Relaxed structures: P63/mmc Zr2InN(0001) on F-43m BAs(111)B

4 cells of Zr2InN(0001) on 4 of BAs(111)B, with [2-1-10] along [10-1]; the film is strained by +2.9% and +2.9% in the plane and −2.3% along its normal. The learned potential PET-MAD placed the film on the substrate, for up to three pairs of terminations. DFT then relaxed up to 6 Å on each side of the interface, with the rest of the substrate held and the rest of the film rigid, and the same atoms of each slab alone.

The interface (32 As, 32 B, 8 In, 8 N and 16 Zr atoms), relaxed in r2SCAN+rVV10:
96
Lattice="6.7606 0 0 -3.3803 5.8548 0 0 0 50.4" pbc="T T F"
As -1.663 2.957 7.276
B -0.207 2.083 8.775
B 3.59 2.071 8.76
B -1.675 4.649 8.826
B 1.708 4.897 9.055
As 0.042 0.033 9.287
As 3.376 0.027 9.284
As 1.701 2.928 9.286
As 5.049 2.938 9.921
B 0.003 0.014 11.491
B 3.379 0.015 11.488
B 1.688 2.916 11.507
B 5.074 2.916 11.838
As 1.693 0.97 12.208
As 5.07 0.942 12.269
As 0.021 3.933 12.265
As 3.356 3.918 12.261
B 1.69 0.976 14.323
B 5.07 0.976 14.323
B 0 3.903 14.323
B 3.38 3.903 14.323
As 0 1.952 15.013
As 3.38 1.952 15.013
As -1.69 4.879 15.013
As 1.69 4.879 15.013
B 0 1.952 17.083
B 3.38 1.952 17.083
B -1.69 4.879 17.083
B 1.69 4.879 17.083
As 0 0 17.773
As 3.38 0 17.773
As -1.69 2.927 17.773
As 1.69 2.927 17.773
B 0 0 19.843
B 3.38 0 19.843
B -1.69 2.927 19.843
B 1.69 2.927 19.843
As 1.69 0.976 20.533
As 5.07 0.976 20.533
As 0 3.903 20.533
As 3.38 3.903 20.533
B 1.69 0.976 22.603
B 5.07 0.976 22.603
B 0 3.903 22.603
B 3.38 3.903 22.603
As 0 1.952 23.293
As 3.38 1.952 23.293
As -1.69 4.879 23.293
As 1.69 4.879 23.293
B 3.379 1.952 25.255
B -0.002 1.95 25.409
B -1.694 4.879 25.409
B 1.69 4.879 25.409
As 6.759 0 26.073
As 3.378 0.051 26.061
As 1.734 2.901 26.063
As 5.024 2.902 26.062
B 3.38 0.857 27.97
B 2.431 2.498 27.975
B 4.326 2.497 27.971
B 3.38 5.853 28.112
As 1.614 0.926 29.038
As 5.145 0.93 29.037
As 3.383 3.991 29.038
Zr 1.684 2.928 31.044
Zr 5.071 2.925 31.051
Zr 0 5.851 31.051
Zr 3.377 5.854 31.192
N -0.001 1.979 32.303
N 3.375 1.952 32.255
N -1.67 4.864 32.297
N 1.663 4.862 32.303
Zr -0.004 3.902 33.431
Zr 1.699 0.981 33.451
Zr 5.061 0.978 33.452
Zr 3.377 3.888 33.451
In 1.688 2.926 35.886
In 5.068 2.926 35.886
In -0.003 5.853 35.886
In 3.378 5.853 35.886
Zr 1.687 0.974 38.312
Zr 5.067 0.974 38.312
Zr -0.003 3.901 38.312
Zr 3.377 3.901 38.312
N -0.004 1.95 39.533
N 3.376 1.95 39.533
N -1.694 4.877 39.533
N 1.686 4.877 39.533
Zr 1.683 2.925 40.716
Zr 5.064 2.925 40.716
Zr -0.007 5.852 40.716
Zr 3.374 5.852 40.716
In 1.683 0.962 43.172
In 5.064 0.962 43.172
In -0.007 3.889 43.172
In 3.373 3.889 43.172

The strained slab of P63/mmc Zr2InN(0001) alone (8 In, 8 N and 16 Zr atoms), relaxed in r2SCAN+rVV10:
32
Lattice="6.7606 0 0 -3.3803 5.8548 0 0 0 25.6" pbc="T T F"
Zr 3.369 0.005 6.76
Zr 6.749 0.005 6.76
Zr 1.679 2.932 6.76
Zr 5.059 2.933 6.76
N -0.004 1.953 7.96
N 3.376 1.953 7.96
N -1.694 4.88 7.96
N 1.686 4.88 7.96
Zr 1.688 0.976 9.144
Zr 5.068 0.976 9.144
Zr -0.002 3.903 9.144
Zr 3.378 3.903 9.144
In 3.376 0.002 11.583
In 6.756 0.002 11.583
In 1.686 2.93 11.583
In 5.066 2.93 11.583
Zr 1.685 0.978 14.009
Zr 5.066 0.978 14.009
Zr -0.005 3.905 14.009
Zr 3.376 3.905 14.009
N -0.006 1.953 15.23
N 3.374 1.953 15.23
N -1.696 4.881 15.23
N 1.684 4.881 15.23
Zr 3.372 0.001 16.413
Zr 6.752 0.001 16.413
Zr 1.682 2.928 16.413
Zr 5.062 2.928 16.413
In 1.682 0.966 18.869
In 5.062 0.966 18.869
In -0.008 3.893 18.869
In 3.372 3.893 18.869

The interface (32 As, 32 B, 8 In, 8 N and 16 Zr atoms), relaxed in r2SCAN+rVV10:
96
Lattice="6.7606 0 0 -3.3803 5.8548 0 0 0 48" pbc="T T F"
B 1.694 1.057 6.87
B 0.07 3.866 6.869
B 3.316 3.871 6.871
As -0.113 1.885 7.012
As 3.495 1.893 7.01
As 1.692 5.016 7.011
As -1.687 4.883 7.072
B -0.004 1.949 9.16
B 3.39 1.949 9.161
B -1.687 4.881 9.217
B 1.693 4.89 9.159
As -0.001 0.005 9.866
As 3.387 0.005 9.866
As -1.688 2.926 9.866
As 1.693 2.931 9.852
B 0 0 11.923
B 3.38 0 11.923
B -1.69 2.927 11.923
B 1.69 2.927 11.923
As 1.69 0.976 12.613
As 5.07 0.976 12.613
As 0 3.903 12.613
As 3.38 3.903 12.613
B 1.69 0.976 14.683
B 5.07 0.976 14.683
B 0 3.903 14.683
B 3.38 3.903 14.683
As 0 1.952 15.373
As 3.38 1.952 15.373
As -1.69 4.879 15.373
As 1.69 4.879 15.373
B 0 1.952 17.443
B 3.38 1.952 17.443
B -1.69 4.879 17.443
B 1.69 4.879 17.443
As 0 0 18.133
As 3.38 0 18.133
As -1.69 2.927 18.133
As 1.69 2.927 18.133
B 0 0 20.203
B 3.38 0 20.203
B -1.69 2.927 20.203
B 1.69 2.927 20.203
As 1.69 0.976 20.893
As 5.07 0.976 20.893
As 0 3.903 20.893
As 3.38 3.903 20.893
B 5.07 0.975 22.898
B 1.69 0.968 22.984
B -0.007 3.906 22.985
B 3.386 3.906 22.984
As -0.039 1.928 23.625
As 3.418 1.929 23.626
As 1.69 4.922 23.625
As -1.691 4.878 23.726
B -0.048 1.921 25.681
B 3.429 1.922 25.683
B 1.691 4.933 25.681
B -1.69 4.877 25.863
As 1.69 2.925 26.071
As 3.396 0.006 26.577
As 6.744 0.007 26.577
As 5.071 2.906 26.577
B 1.668 2.931 27.948
Zr -1.701 4.877 29.018
Zr 0.036 1.96 29.116
Zr 3.341 1.966 29.092
Zr 1.694 4.83 29.115
N 1.697 0.96 30.293
N 5.047 0.98 30.293
N -0.015 3.904 30.304
N 3.39 3.893 30.293
Zr 1.689 2.919 31.519
Zr 5.064 2.929 31.473
Zr -0.012 5.847 31.473
Zr 3.385 5.844 31.474
In -0.002 1.944 33.912
In 3.378 1.944 33.912
In -1.692 4.872 33.912
In 1.688 4.872 33.912
Zr 1.687 2.92 36.338
Zr 5.068 2.92 36.338
Zr -0.003 5.847 36.338
Zr 3.377 5.847 36.338
N 1.686 0.968 37.559
N 5.067 0.968 37.559
N -0.004 3.895 37.559
N 3.376 3.895 37.559
Zr -0.006 1.943 38.743
Zr 3.374 1.943 38.743
Zr -1.696 4.87 38.743
Zr 1.684 4.87 38.743
In 1.684 2.908 41.198
In 5.064 2.908 41.198
In -0.006 5.835 41.198
In 3.374 5.835 41.198
